Relaxed point defects in Cd2Cu3In3Si4S16 (P-4)

Each is one defect in a periodic cell, named by the atoms that it adds and removes. Nearby atoms may have rearranged, and its site needn't be the most stable one. Unless it was free, the lattice is the bulk crystal's, which may come from another functional.

In in place of one Si atom (Cd8Cu12In13S64Si15, charge -3), loosely relaxed in r2SCAN:
112
Lattice="11.3466 0 0 0 11.3466 0 0 0 19.5615" pbc="T T T"
Cd 2.796 2.863 0.009
Cd 8.518 2.852 0.027
Cd 5.687 5.667 0.009
Cd 11.341 5.678 0.007
Cd 2.802 8.543 0.006
Cd 8.546 8.5 0.008
Cd 11.338 0.045 0.108
S 6.919 1.52 1.47
S 4.334 4.161 1.519
S 10.042 4.166 1.548
S 1.315 7.192 1.528
S 7.01 7.194 1.522
S 4.387 9.824 1.509
S 1.312 1.592 1.587
S 10.062 9.78 1.556
Si 5.624 2.819 2.548
Si 0.014 8.469 2.632
Si 5.701 8.514 2.554
Si 11.337 2.885 2.664
S 9.961 1.531 3.579
S 7.017 4.033 3.577
S 4.332 7.268 3.593
S 7.04 9.749 3.645
S 4.282 1.616 3.674
S 10.029 7.249 3.721
S 1.367 9.736 3.685
S 1.259 4.112 3.826
Cu 8.378 2.656 4.797
In 5.686 5.648 4.949
Cu 8.521 8.518 4.919
Cu 2.936 8.555 4.879
Cu 2.826 2.883 4.98
In 5.673 11.345 5.006
In 11.311 11.342 5.03
In 11.25 5.735 5.405
S 9.552 4.011 6.132
S 1.912 7.033 6.213
S 7.322 7.002 6.18
S 1.64 1.359 6.27
S 7.254 1.365 6.282
S 4.165 4.237 6.305
S 4.083 9.941 6.257
S 9.672 9.985 6.273
Si 8.57 5.564 7.194
Si 2.854 11.312 7.345
Si 3.001 5.671 7.391
Si 8.429 11.309 7.432
S 10.258 6.75 7.69
S 4.273 1.158 8.383
S 1.475 10.077 8.383
S 9.85 1.183 8.472
S 1.592 4.492 8.463
S 7.157 4.583 8.456
S 4.329 6.901 8.521
S 7.132 10.081 8.478
Cu 11.256 5.758 9.514
In 2.897 2.759 9.717
In 8.502 2.891 9.713
Cu 0.039 11.306 9.74
In 8.703 8.089 9.757
In 2.84 8.493 9.765
Cu 5.707 11.305 9.763
Cu 5.721 5.719 9.889
S 9.959 4.475 10.887
S 1.414 1.313 10.974
S 1.109 7.197 10.981
S 6.891 1.465 11.056
S 4.474 4.164 11.068
S 4.45 9.856 11.096
S 10.143 10.013 11.167
S 6.765 6.97 11.484
In 0.023 2.94 12.121
Si 11.342 8.629 12.148
Si 5.669 2.796 12.172
Si 5.567 8.453 12.276
S 9.788 1.531 13.342
S 4.278 1.628 13.312
S 7.022 3.971 13.328
S 10.021 7.364 13.295
S 1.405 9.744 13.331
S 6.965 9.715 13.329
S 1.591 4.306 13.385
S 4.102 7.364 13.408
In 5.657 5.727 14.427
In 11.274 0.013 14.505
In 5.654 0.017 14.6
In 0.058 5.755 14.59
Cu 8.511 8.539 14.578
Cu 8.47 2.796 14.667
Cu 2.867 2.901 14.653
Cu 2.736 8.561 14.748
S 1.584 1.38 15.862
S 9.736 4.332 15.863
S 7.282 7.033 15.855
S 9.728 9.969 15.938
S 7.233 1.361 16.011
S 4.12 4.383 15.952
S 4.043 10.018 15.974
S 1.557 7.119 16.084
Si 8.497 5.67 16.944
Si 2.792 0.053 16.987
Si 2.861 5.72 17.014
Si 8.502 11.326 17.011
S 4.106 1.357 18.043
S 1.536 4.396 18.044
S 7.213 4.373 18.048
S 9.803 6.961 18.032
S 9.805 1.281 18.09
S 4.162 7.014 18.101
S 7.202 10.005 18.066
S 1.496 10.121 18.096
Cd 5.636 11.343 19.494

In in place of one Si atom (Cd8Cu12In13S64Si15, charge -1), loosely relaxed in r2SCAN:
112
Lattice="11.3466 0 0 0 11.3466 0 0 0 19.5615" pbc="T T T"
Cd 2.824 8.52 0.001
Cd 8.519 8.5 0
S 1.522 1.315 1.42
S 9.819 4.361 1.421
S 6.965 1.544 1.495
S 4.378 4.13 1.496
S 1.283 7.209 1.502
S 6.976 7.199 1.536
S 4.369 9.82 1.536
S 10.061 9.81 1.501
Si 5.672 2.837 2.583
In 11.342 2.836 2.566
Si -0.001 8.51 2.593
Si 5.672 8.51 2.594
S 4.31 1.644 3.72
S 7.033 4.029 3.72
S 4.305 7.286 3.691
S 10.004 7.295 3.725
S 1.341 9.724 3.725
S 7.038 9.734 3.691
S 9.78 1.424 3.787
S 1.561 4.247 3.784
In 5.673 0.012 5.001
In 0.067 5.695 5.042
In 5.67 5.661 4.999
Cu 2.832 8.501 4.992
Cu 8.511 8.516 4.991
In 11.277 11.325 5.042
Cu 8.472 2.788 5.061
Cu 2.87 2.883 5.059
S 1.62 1.374 6.293
S 9.727 4.3 6.295
S 7.29 7.047 6.306
S 4.054 9.97 6.306
S 7.231 1.358 6.406
S 4.115 4.316 6.405
S 1.64 7.107 6.399
S 9.703 9.912 6.398
Si 2.832 0.005 7.374
Si 2.865 5.703 7.425
Si 8.513 5.666 7.375
Si 8.479 11.314 7.425
S 4.202 1.219 8.478
S 9.868 1.199 8.489
S 1.477 4.472 8.489
S 7.141 4.452 8.478
S 4.236 6.914 8.523
S 9.883 6.878 8.479
S 1.463 10.141 8.48
S 7.109 10.103 8.525
Cu 0.002 0.004 9.783
Cu 5.647 0.001 9.791
In 2.837 2.838 9.775
In 8.509 2.833 9.775
Cu 5.698 5.671 9.79
Cu 11.344 5.668 9.782
In 2.83 8.526 9.784
In 8.516 8.491 9.784
S 1.219 1.464 11.094
S 6.883 1.46 11.088
S 4.461 4.213 11.088
S 10.126 4.208 11.094
S 1.213 7.137 11.088
S 6.902 7.126 11.113
S 4.443 9.892 11.113
S 10.132 9.88 11.088
Si -0.001 2.837 12.176
Si 5.672 2.837 12.172
Si 0 8.509 12.176
Si 5.673 8.51 12.172
S 4.288 7.285 13.236
S 7.057 9.736 13.235
S 4.295 1.627 13.26
S 9.967 1.619 13.255
S 7.049 4.046 13.26
S 1.377 4.056 13.256
S 9.967 7.298 13.26
S 1.379 9.721 13.26
In 5.687 0.006 14.545
In 5.657 5.667 14.546
Cu 2.829 2.838 14.571
Cu 8.515 2.835 14.571
In -0.001 5.675 14.56
Cu 2.839 8.492 14.558
Cu 8.507 8.528 14.557
In 11.345 11.345 14.558
S 7.263 7.06 15.824
S 4.081 9.96 15.825
S 1.626 1.351 15.861
S 7.299 1.359 15.865
S 4.044 4.314 15.866
S 9.718 4.322 15.862
S 1.618 7.036 15.866
S 9.727 9.984 15.865
Si 8.481 5.702 16.931
Si 2.863 11.318 16.932
Si 2.838 5.682 16.979
Si 8.507 11.339 16.978
S 4.198 1.281 17.936
S 7.145 4.393 17.936
S 9.797 7.026 17.94
S 1.546 9.994 17.941
S 9.809 1.284 18.039
S 1.536 4.391 18.039
S 4.15 6.984 18.029
S 7.194 10.036 18.027
Cd 2.854 2.78 19.501
Cd 8.49 2.895 19.499
Cd 11.284 5.698 19.517
Cd 0.06 11.322 19.516
Cd 5.658 0.005 19.557
Cd 5.686 5.668 19.559

Cd in place of one Cu atom (Cd17Cu23In24S128Si32, charge +1), relaxed in r2SCAN:
224
Lattice="11.3466 11.3466 0 -11.3466 11.3466 0 0 0 19.5615" pbc="T T T"
Cd 5.669 5.675 -0.002
S 1.282 1.557 1.549
S -1.364 4.153 1.484
S -4.365 7.191 1.529
S 1.284 7.213 1.521
S 6.97 7.201 1.537
S -6.96 9.805 1.521
S -1.311 9.829 1.529
S 4.365 9.826 1.532
S -4.312 12.865 1.484
S 1.305 12.874 1.53
S 6.968 12.869 1.538
S -6.958 15.461 1.549
S -1.296 15.496 1.539
S 4.366 15.491 1.53
S 1.306 18.539 1.532
S -1.3 21.164 1.537
Si -0.069 2.859 2.538
Si -5.606 14.16 2.539
Si -5.667 8.496 2.585
Si -0.008 8.524 2.584
Si 5.67 8.522 2.58
Si 0.007 14.182 2.589
Si 5.666 14.184 2.589
Si 0.001 19.843 2.58
S 1.255 4.219 3.562
S -6.93 12.801 3.563
S -1.392 1.651 3.689
S -7.037 7.286 3.685
S -1.39 7.307 3.676
S 4.297 7.294 3.671
S -4.285 9.713 3.676
S 1.362 9.734 3.684
S 7.036 9.728 3.69
S -1.359 12.951 3.678
S 4.301 12.965 3.688
S -4.283 15.369 3.688
S 1.372 15.401 3.687
S 7.031 15.415 3.677
S -1.364 18.637 3.69
S 1.374 21.073 3.67
In 11.266 11.283 4.935
In -5.595 17.083 4.934
Cd 2.834 2.836 4.977
Cu -2.838 8.509 5.005
Cu 2.832 8.524 4.978
Cu 8.508 8.508 4.993
In 0.002 11.348 5.011
In 5.667 11.35 4.999
Cu -2.807 14.161 4.991
Cu 2.836 14.183 4.998
Cu 8.478 14.205 4.992
In 0.006 17.015 4.999
In 5.67 17.018 5.011
Cu 2.838 19.844 4.977
In -0.069 5.752 5.07
In -5.606 11.267 5.072
S -1.628 4.288 6.322
S -4.053 7.045 6.314
S 1.643 7.067 6.311
S -7.319 9.952 6.312
S -1.622 9.974 6.314
S 4.051 9.971 6.302
S 9.709 9.952 6.322
S -4.046 12.731 6.322
S 1.619 12.725 6.309
S 7.286 12.724 6.305
S -1.614 15.641 6.305
S 4.053 15.64 6.309
S -4.04 18.413 6.324
S 1.621 18.395 6.301
S 4.21 4.399 6.42
S -9.886 12.62 6.421
Si -2.847 5.67 7.41
Si 2.855 5.729 7.44
Si -8.531 11.29 7.441
Si -2.827 11.349 7.41
Si 2.836 11.347 7.391
Si 8.494 11.348 7.397
Si -2.822 17.017 7.397
Si 2.836 17.019 7.391
S -4.216 4.447 8.485
S 1.49 4.454 8.456
S -1.461 6.88 8.486
S 4.215 6.94 8.523
S -9.89 10.078 8.524
S -4.213 10.139 8.486
S 1.458 10.131 8.475
S 7.125 10.128 8.483
S -7.165 12.565 8.455
S -1.457 12.572 8.484
S 4.209 12.568 8.471
S 9.869 12.554 8.49
S -4.196 15.811 8.491
S 1.463 15.799 8.472
S -1.454 18.239 8.481
S 4.214 18.235 8.475
In 2.836 2.836 9.818
Cu 0.023 5.659 9.783
Cu 5.682 5.682 9.792
In -2.837 8.509 9.79
In 2.821 8.549 9.833
In 8.509 8.51 9.792
Cu 0.001 11.348 9.786
Cu 11.336 11.336 9.793
Cu -5.702 11.355 9.782
Cu 5.663 11.359 9.784
In -2.833 14.184 9.805
In 2.836 14.183 9.79
In 8.505 14.18 9.805
Cu 0.002 17.005 9.783
Cu 5.671 17.018 9.787
In 2.85 19.815 9.834
S 1.213 1.454 11.094
S -1.209 4.212 11.09
S -4.455 7.134 11.091
S 1.217 7.131 11.1
S 6.895 7.139 11.104
S -6.894 9.887 11.102
S -1.219 9.884 11.091
S 4.461 9.907 11.115
S -4.468 12.806 11.087
S 1.221 12.806 11.097
S 6.888 12.803 11.103
S -6.888 15.565 11.094
S -1.218 15.561 11.104
S 4.452 15.56 11.097
S 1.208 18.457 11.114
S -1.223 21.227 11.105
Si -0.001 2.836 12.182
Si -5.666 8.512 12.18
Si -0.008 8.506 12.18
Si 5.677 8.516 12.186
Si -5.674 14.183 12.181
Si 0.003 14.182 12.181
Si 5.67 14.184 12.181
Si -0.004 19.849 12.186
S -1.377 1.618 13.26
S 1.377 4.049 13.264
S -7.047 7.297 13.257
S -1.382 7.29 13.262
S 4.299 7.294 13.26
S -4.291 9.729 13.261
S 1.373 9.723 13.255
S 7.052 9.728 13.272
S -7.051 12.97 13.265
S -1.376 12.964 13.257
S 4.297 12.971 13.269
S -4.297 15.401 13.258
S 1.376 15.395 13.268
S 7.049 15.402 13.256
S -1.379 18.638 13.273
S 1.374 21.071 13.259
In 0 -0.002 14.565
Cu -2.839 2.838 14.564
Cu 2.836 2.836 14.586
In -0.002 5.673 14.563
In 5.673 5.674 14.565
Cu -8.509 8.51 14.566
Cu -2.837 8.51 14.582
Cu 2.835 8.51 14.566
Cu 8.509 8.509 14.586
In -5.672 11.346 14.562
In 0.002 11.347 14.559
In 5.672 11.349 14.568
Cu -2.836 14.182 14.564
Cu 2.836 14.183 14.585
In 0.001 17.017 14.568
In 5.671 17.019 14.559
S -1.618 4.305 15.874
S 4.06 4.305 15.882
S -4.065 7.044 15.871
S 1.614 7.042 15.875
S -7.288 9.978 15.875
S -1.609 9.976 15.871
S 4.057 9.976 15.875
S 9.738 9.973 15.883
S -9.734 12.714 15.882
S -4.056 12.714 15.873
S 1.613 12.713 15.875
S 7.294 12.714 15.877
S -1.622 15.652 15.877
S 4.06 15.652 15.876
S -4.066 18.392 15.882
S 1.616 18.39 15.875
Si -2.845 5.674 16.956
Si 2.835 5.675 16.965
Si -8.509 11.345 16.965
Si -2.829 11.346 16.956
Si 2.835 11.345 16.962
Si 8.513 11.343 16.964
Si -2.841 17.023 16.964
Si 2.837 17.021 16.962
S -4.167 4.375 18.001
S 1.524 4.375 18.028
S -1.536 6.981 18.01
S 4.14 6.973 18.032
S -9.815 10.047 18.032
S -4.139 10.04 18.01
S 1.524 10.045 18.019
S 7.202 10.047 18.028
S -7.199 12.646 18.028
S -1.508 12.646 18.001
S 4.144 12.65 18.018
S 9.823 12.646 18.024
S -4.15 15.722 18.024
S 1.528 15.717 18.018
S -1.531 18.321 18.028
S 4.148 18.323 18.019
Cd 2.834 2.836 19.544
Cd -0.015 5.686 19.544
Cd -5.662 11.333 19.544
Cd -2.79 14.204 19.517
Cd 8.46 14.162 19.516
Cd -2.839 8.51 19.552
Cd 2.83 8.518 19.553
Cd 8.507 8.509 19.557
Cd 0.002 11.349 19.555
Cd 5.666 11.351 19.552
Cd 2.835 14.183 19.552
Cd 0.003 17.015 19.552
Cd 5.668 17.017 19.556
Cd 2.839 19.847 19.553
Cd 0 22.69 19.559

Cu in place of one Cd atom (Cd15Cu25In24S128Si32, charge -1), relaxed in r2SCAN:
224
Lattice="11.3466 11.3466 0 -11.3466 11.3466 0 0 0 19.5615" pbc="T T T"
Cu 0 0.001 0
Cd -0.014 5.641 0.01
Cd 5.672 5.674 0.013
Cd 2.842 8.508 0.008
Cd 8.583 8.59 0.047
Cd -0.002 11.347 -0.001
Cd -8.584 14.106 0.046
Cd -2.845 14.186 0.008
Cd 0.01 17.052 0.011
S 1.137 1.44 1.401
S -1.137 21.254 1.401
S -1.339 4.144 1.539
S -4.367 7.193 1.531
S 1.294 7.198 1.529
S 6.988 7.228 1.513
S -6.973 9.803 1.518
S -1.306 9.817 1.531
S 4.377 9.828 1.534
S -4.378 12.865 1.533
S 1.305 12.875 1.531
S 6.971 12.889 1.518
S -6.989 15.466 1.513
S -1.295 15.495 1.529
S 4.366 15.5 1.531
S 1.337 18.549 1.539
Si -0.022 2.785 2.528
Si 0.022 19.909 2.528
Si -5.671 8.508 2.579
Si -0.003 8.507 2.587
Si 5.685 8.517 2.582
Si -5.685 14.176 2.582
Si 0.003 14.186 2.587
Si 5.671 14.185 2.579
S 1.356 4.005 3.639
S -1.355 18.689 3.64
S -1.388 1.611 3.687
S -7.035 7.288 3.681
S -1.362 7.289 3.69
S 4.316 7.296 3.677
S -4.302 9.724 3.682
S 1.366 9.731 3.678
S 7.051 9.741 3.676
S -7.051 12.952 3.677
S -1.366 12.962 3.678
S 4.303 12.969 3.683
S -4.316 15.398 3.676
S 1.362 15.405 3.689
S 7.036 15.406 3.681
S 1.39 21.083 3.686
In 0 0 4.965
Cu -2.841 2.841 4.978
Cu 2.813 2.815 4.98
In 0.015 5.636 4.955
In -5.673 5.673 4.996
In 5.674 5.674 4.992
Cu -8.506 8.506 4.978
Cu -2.838 8.506 4.995
Cu 2.838 8.508 4.975
Cu 8.533 8.532 4.98
In -5.675 11.341 4.984
In 0 11.347 4.991
In 5.676 11.352 4.985
Cu -2.839 14.187 4.975
Cu 2.837 14.187 4.994
In -0.014 17.057 4.955
S -1.618 4.298 6.294
S 4.044 4.29 6.282
S -4.054 7.048 6.307
S 1.615 7.033 6.276
S -7.29 9.968 6.3
S -1.619 9.972 6.301
S 4.054 9.974 6.291
S 9.74 9.977 6.306
S -9.74 12.717 6.306
S -4.053 12.719 6.291
S 1.62 12.722 6.301
S 7.29 12.726 6.301
S 4.053 15.646 6.307
S -1.615 15.66 6.276
S -4.044 18.404 6.282
S 1.618 18.396 6.294
Si -2.83 5.673 7.383
Si 2.832 5.667 7.369
Si -8.515 11.343 7.377
Si -2.839 11.348 7.382
Si 2.839 11.346 7.382
Si 8.516 11.351 7.377
Si -2.831 17.027 7.369
Si 2.83 17.021 7.383
S -4.202 4.461 8.481
S 1.461 4.452 8.463
S -1.46 6.89 8.477
S 4.207 6.884 8.459
S -9.883 10.127 8.475
S -4.212 10.134 8.475
S 1.466 10.128 8.472
S 7.141 10.134 8.466
S -7.14 12.561 8.464
S -1.465 12.566 8.471
S 4.212 12.561 8.474
S 9.884 12.566 8.474
S -4.206 15.81 8.46
S 1.461 15.805 8.478
S -1.46 18.243 8.462
S 4.203 18.233 8.48
Cu 0 0 9.78
In -2.834 2.835 9.79
In 2.835 2.835 9.772
Cu -5.673 5.674 9.787
Cu 0.001 5.663 9.78
Cu 5.673 5.674 9.774
In -8.512 8.512 9.79
In -2.842 8.506 9.783
In 2.841 8.504 9.778
In 8.512 8.513 9.772
Cu -5.686 11.346 9.781
Cu 0 11.347 9.78
Cu 5.685 11.35 9.781
In -2.84 14.189 9.778
In 2.843 14.187 9.784
Cu -0.002 17.033 9.78
S 1.222 1.461 11.087
S -1.215 4.209 11.097
S -4.461 7.139 11.102
S 1.216 7.133 11.087
S 6.888 7.143 11.082
S -6.896 9.888 11.099
S -1.22 9.883 11.09
S 4.457 9.889 11.084
S -4.455 12.805 11.084
S 1.221 12.81 11.09
S 6.897 12.805 11.1
S -6.887 15.551 11.082
S -1.215 15.561 11.087
S 4.461 15.555 11.102
S 1.216 18.485 11.097
S -1.221 21.232 11.087
Si 0.004 2.831 12.181
Si -5.68 8.515 12.189
Si -0.001 8.508 12.175
Si 5.674 8.517 12.175
Si -5.673 14.177 12.175
Si 0.002 14.186 12.175
Si 5.68 14.179 12.189
Si -0.004 19.862 12.181
S -1.368 1.609 13.256
S 1.377 4.055 13.261
S -7.055 7.304 13.279
S -1.37 7.295 13.27
S 4.301 7.295 13.256
S -4.315 9.729 13.286
S 1.373 9.727 13.259
S 7.048 9.727 13.267
S -7.047 12.967 13.268
S -1.373 12.968 13.26
S 4.316 12.964 13.286
S -4.3 15.4 13.255
S 1.372 15.399 13.269
S 7.056 15.391 13.279
S -1.377 18.639 13.261
S 1.368 21.085 13.256
In 0 0 14.597
Cu -2.816 2.814 14.58
Cu 2.841 2.842 14.583
In -5.673 5.673 14.57
In 0.006 5.671 14.577
In 5.674 5.674 14.567
Cu -8.531 8.533 14.581
Cu -2.839 8.507 14.586
Cu 2.84 8.51 14.566
Cu 8.506 8.506 14.583
In -5.711 11.333 14.607
In 0 11.347 14.571
In 5.712 11.36 14.606
Cu -2.841 14.184 14.567
Cu 2.839 14.186 14.586
In -0.005 17.022 14.576
S -1.604 4.294 15.884
S 4.06 4.31 15.881
S -4.052 7.032 15.885
S 1.622 7.045 15.879
S -7.341 9.99 15.923
S -1.615 9.98 15.884
S 4.059 9.984 15.873
S 9.737 9.956 15.875
S -9.737 12.738 15.875
S -4.059 12.71 15.872
S 1.615 12.714 15.884
S 7.341 12.704 15.922
S -1.622 15.649 15.879
S 4.052 15.662 15.885
S -4.06 18.384 15.88
S 1.605 18.399 15.884
Si -2.83 5.662 16.976
Si 2.839 5.676 16.98
Si 2.84 11.344 16.972
Si 8.563 11.325 17.031
Si -8.563 11.369 17.031
Si -2.839 11.35 16.972
Si -2.839 17.019 16.98
Si 2.83 17.032 16.976
S -4.118 4.359 18.048
S 1.544 4.376 18.043
S -1.52 6.969 18.027
S 4.152 6.981 18.029
S 1.531 10.042 18.03
S 7.203 10.01 18.022
S -4.148 10.054 18.032
S 4.148 12.641 18.032
S -7.204 12.685 18.022
S -1.531 12.653 18.029
S -4.153 15.715 18.03
S 1.52 15.726 18.028
S -1.545 18.32 18.043
S 4.118 18.335 18.047
S -9.906 10.211 18.16
S 9.907 12.483 18.16
Cd -2.759 2.762 19.515
Cd -5.674 5.673 19.547
Cd 5.704 11.334 19.55
Cd -5.707 11.359 19.55
Cd 2.757 19.93 19.515
Cd -2.84 8.504 19.554
Cd 2.838 14.189 19.554
